Relaxed crystal structures

CoO(OH) (R3m), no spin, relaxed in r2SCAN:
{"group": "R3m", "cell": {"a": 2.847, "c": 13.134}, "sites": [["Co", "3a", 0, 0, 0], ["H", "3a", 0, 0, 0.4879], ["O", "3a", 0, 0, 0.4073], ["O", "3a", 0, 0, 0.5952]]}

TiVO2 (R-3m), relaxed in r2SCAN:
{"group": "R-3m", "cell": {"a": 3.12, "c": 14.072}, "sites": [["V", "3a", 0, 0, 0], ["Ti", "3b", 0, 0, 0.5], ["O", "6c", 0, 0, 0.2532]]}

TiVO2 (R-3m), no spin, relaxed in r2SCAN:
{"group": "R-3m", "cell": {"a": 3.098, "c": 13.406}, "sites": [["V", "3a", 0, 0, 0], ["Ti", "3b", 0, 0, 0.5], ["O", "6c", 0, 0, 0.2509]]}
